Relaxed crystal structures

MnTi2F9 (P-3m1), relaxed in r2SCAN:
{"group": "P-3m1", "cell": {"a": 5.58, "c": 6.828}, "sites": [["Mn", "1a", 0, 0, 0], ["Ti", "2d", "1/3", "2/3", 0.3339], ["F", "3f", 0.5, 0, 0.5], ["F", "6i", 0.1718, 0.8282, 0.1832]]}

KMnF6 (R-3), relaxed in r2SCAN:
{"group": "R-3", "cell": {"a": 7.259, "c": 7.129}, "sites": [["Mn", "3a", 0, 0, 0], ["K", "3b", 0, 0, 0.5], ["F", "18f", 0.155, 0.2214, 0.1445]]}

MnHfF8 (P42/mmc), relaxed in r2SCAN:
{"group": "P4_2/mmc", "cell": {"a": 6.672, "c": 7.118}, "sites": [["Hf", "2e", 0, 0, 0.25], ["Mn", "2c", 0, 0.5, 0], ["F", "8o", 0, 0.3032, 0.1824], ["F", "4j", 0.1725, 0, 0], ["F", "4m", 0.2605, 0.5, 0]]}

LiMn2F9 (P321), relaxed in r2SCAN:
{"group": "P321", "cell": {"a": 4.865, "c": 6.809}, "sites": [["Li", "1a", 0, 0, 0], ["Mn", "2d", "1/3", "2/3", 0.3335], ["F", "3f", 0.3784, 0, 0.5], ["F", "6g", 0.2879, 0.3479, 0.1926]]}

LiMn2F9 (P321), relaxed in HSE06:
{"group": "P321", "cell": {"a": 5.093, "c": 6.743}, "sites": [["Li", "1a", 0, 0, 0], ["Mn", "2d", "1/3", "2/3", 0.3334], ["F", "3f", 0.4184, 0, 0.5], ["F", "6g", 0.2509, 0.3509, 0.1921]]}

MnZrF8 (Cmmm), relaxed in r2SCAN:
{"group": "Cmmm", "cell": {"a": 5.513, "b": 7.906, "c": 5.613}, "sites": [["Mn", "2a", 0, 0, 0], ["Zr", "2c", 0.5, 0, 0.5], ["F", "4i", 0, 0.2204, 0], ["F", "4j", 0, 0.2561, 0.5], ["F", "8o", 0.2386, 0, 0.2316]]}

MnAlF7 (Imma), relaxed in r2SCAN:
{"group": "Imma", "cell": {"a": 6.804, "b": 10.069, "c": 6.499}, "sites": [["Mn", "4a", 0, 0, 0], ["Al", "4c", 0.25, 0.25, 0.25], ["F", "4e", 0, 0.25, 0.3359], ["F", "8h", 0, 0.9502, 0.2568], ["F", "16j", 0.1917, 0.1245, 0.0588]]}

MnScF7 (Imma), relaxed in r2SCAN+U:
{"group": "Imma", "cell": {"a": 7.539, "b": 10.732, "c": 6.368}, "sites": [["Mn", "4a", 0, 0, 0], ["Sc", "4c", 0.25, 0.25, 0.25], ["F", "4e", 0, 0.25, 0.3548], ["F", "8h", 0, 0.9739, 0.2717], ["F", "16j", 0.1726, 0.1201, 0.0357]]}

BeMnF6 (Cc), relaxed in r2SCAN+U:
{"group": "Cc", "cell": {"a": 8.443, "b": 4.816, "c": 8.773, "beta": 91.91}, "sites": [["Be", "4a", 0, 0.1969, 0], ["Mn", "4a", 0.1687, 0.3166, 0.316], ["F", "4a", 0.0101, 0.1987, 0.1809], ["F", "4a", 0.0225, 0.4976, 0.9415], ["F", "4a", 0.1279, 0.0006, 0.4383], ["F", "4a", 0.1868, 0.3787, 0.7169], ["F", "4a", 0.3057, 0.1456, 0.2093], ["F", "4a", 0.3308, 0.4165, 0.453]]}

BeMnF6 (Cc), relaxed in r2SCAN:
{"group": "Cc", "cell": {"a": 8.445, "b": 4.817, "c": 8.769, "beta": 91.89}, "sites": [["Be", "4a", 0, 0.1976, 0], ["Mn", "4a", 0.1689, 0.316, 0.316], ["F", "4a", 0.0103, 0.1989, 0.181], ["F", "4a", 0.023, 0.4983, 0.9416], ["F", "4a", 0.1275, 0.0004, 0.438], ["F", "4a", 0.1871, 0.3797, 0.7174], ["F", "4a", 0.3054, 0.1448, 0.2097], ["F", "4a", 0.3306, 0.4148, 0.4533]]}

BeMnF6 (P21/c), relaxed in r2SCAN:
{"group": "P2_1/n", "cell": {"a": 5.192, "b": 9.177, "c": 8.376, "beta": 89.61}, "sites": [["Mn", "4e", 0.3743, 0.3227, 0.3099], ["Be", "4e", 0.8892, 0.1399, 0.1935], ["F", "4e", 0.1389, 0.1733, 0.2932], ["F", "4e", 0.9018, 0.2182, 0.0309], ["F", "4e", 0.6474, 0.187, 0.2872], ["F", "4e", 0.8861, 0.9699, 0.1653], ["F", "4e", 0.1288, 0.4423, 0.3515], ["F", "4e", 0.3722, 0.3513, 0.1077]]}

BeMnF6 (P21/m), relaxed in r2SCAN:
{"group": "P2_1/m", "cell": {"a": 5.07, "b": 6.166, "c": 6.508, "beta": 93.53}, "sites": [["Mn", "2e", 0.2382, 0.25, 0.2543], ["Be", "2e", 0.784, 0.25, 0.5925], ["F", "2e", 0.0636, 0.25, 0.5075], ["F", "2e", 0.5602, 0.25, 0.4222], ["F", "2e", 0.9361, 0.25, 0.1232], ["F", "2e", 0.4077, 0.25, 0.0359], ["F", "4f", 0.244, 0.5481, 0.2656]]}

BeMnF6 (C2), relaxed in r2SCAN:
{"group": "C2", "cell": {"a": 8.9, "b": 4.93, "c": 9.894, "beta": 115.3}, "sites": [["Be", "4c", 0.1889, 0, 0.0503], ["Mn", "4c", 0.2163, 0.3288, 0.6148], ["F", "2a", 0, 0.039, 0], ["F", "2b", 0, 0.4682, 0.5], ["F", "4c", 0.0828, 0.7254, 0.2818], ["F", "4c", 0.1333, 0.0556, 0.6648], ["F", "4c", 0.2065, 0.1552, 0.446], ["F", "4c", 0.223, 0.5299, 0.7723], ["F", "4c", 0.2334, 0.7191, 0.0106]]}
